Relaxed structures from a DFT study of the reaction Hf-O + NH3 → Hf-NH2 + H-O of one molecule with one Hf-O bond in amorphous HfO2

They can include metastable forms, forms that only their symmetry keeps from distorting, and reference structures, such as a clean host or a free molecule. Many lattices were held, and may come from another functional. Learned potentials proposed many of the starting structures, and made any amorphous part.

A cell of the film after the reaction (3 H, 36 Hf, 1 N and 72 O atoms), relaxed in r2SCAN+rVV10:
112
Lattice="10.9357 -0.0286 -0.0295 -0.025 11.1974 -0.152 -0.031 -0.1551 10.9693" pbc="T T T"
Hf 2.19 5.926 0.009
O 3.492 9.009 -0.021
Hf 10.34 8.207 0.082
O 4.327 6.208 0.199
O 10.317 0.698 0.275
O 7.76 0.713 0.463
Hf 8.135 5.569 0.498
O 9.107 3.888 1.04
O 1.305 7.476 0.962
O 2.262 0.116 1.064
Hf 5.099 8.118 1.052
O 4.275 2.33 1.243
O 2.852 4.325 1.197
Hf 4.881 4.331 1.299
N 0.464 5.201 1.334
O 5.579 10.255 1.326
Hf 5.975 1.133 1.392
O 6.661 6.785 1.38
H 0.079 6.124 1.501
O 9.445 7.011 1.509
Hf 2.033 9.276 1.464
Hf 2.271 2.125 1.593
Hf 9.118 10.919 1.603
O 0.35 2.828 1.889
O 10.712 9.343 1.88
O 6.453 3.062 1.994
H 1.268 5.092 1.967
O 3.444 7.976 2.275
O 8.176 9.354 2.615
O 8.111 5.221 2.846
O 7.653 0.674 2.893
Hf 10.211 4.278 2.908
O 5.113 5.144 3.12
O 5.634 8.384 3.104
O 5.175 0.677 3.313
Hf 6.43 10.21 3.328
Hf 9.651 8.002 3.352
O 10.084 0.291 3.473
O 2.017 1.49 3.513
Hf 6.668 6.633 3.496
O 2.281 9.804 3.492
Hf 7.149 3.609 3.742
O 9.03 2.954 3.897
O 10.611 6.218 3.889
Hf 3.696 8.347 4.32
Hf 0.864 11.02 4.257
O 0.799 4.056 4.376
O 2.764 6.456 4.57
O 8.107 7.473 4.554
O 10.68 9.179 4.649
O 4.135 3.094 4.798
Hf 8.752 1.139 4.882
Hf 4.996 1.302 5.143
O 6.845 2.199 5.127
O 6.594 5.034 5.085
O 5.277 7.086 5.103
O 7.199 10.891 5.095
Hf 4.292 5.178 5.174
O 4.845 10.06 5.205
O 0.229 1.568 5.347
Hf 1.998 2.632 5.26
Hf 0.996 5.85 5.439
O 3.071 0.835 5.754
O 2.72 8.675 6.051
O 2.586 4.503 6.19
O 9.435 10.986 6.203
O 1.081 10.68 6.441
O 0.1 7.316 6.577
O 9.126 2.345 6.651
Hf 6.732 6.361 6.693
Hf 10.494 9.306 6.696
Hf 6.426 10.141 6.801
Hf 3.159 10.394 6.811
O 7.116 8.315 7.026
O 4.879 5.555 7.073
O 5.394 0.884 7.208
O 8.504 5.424 7.178
Hf 10.767 1.243 7.306
O 0.4 4.959 7.31
O 1.573 2.338 7.391
O 4.781 9.605 7.896
O 6.443 3.842 8.118
Hf 8.437 3.468 8.171
Hf 2.141 4.126 8.216
Hf 10.062 6.274 8.164
O 9.486 8.302 8.164
O 7.481 10.387 8.511
O 10.6 10.851 8.519
Hf 5.568 2.095 8.771
O 6.544 6.578 8.759
O 2.745 10.816 8.829
O 4.009 3.392 8.96
O 3.031 5.813 9.024
O 7.538 1.86 9.112
O 10.02 2.121 9.096
Hf 5.051 5.289 9.162
Hf 7.627 8.361 9.185
H 1.169 7.689 9.325
O 9.35 4.57 9.614
O 0.586 6.951 9.587
Hf 8.795 0.363 9.769
Hf 4.497 10.098 9.826
O 1.096 4.365 9.874
O 8.802 6.887 10.066
Hf 1.141 0.044 10.224
O 5.93 8.67 10.226
O 5.251 0.758 10.292
O 0.866 9.358 10.549
O 1.508 1.999 10.633
O 6.272 4.447 10.744
O 8.864 9.493 10.655
Hf 10.706 3.183 10.871
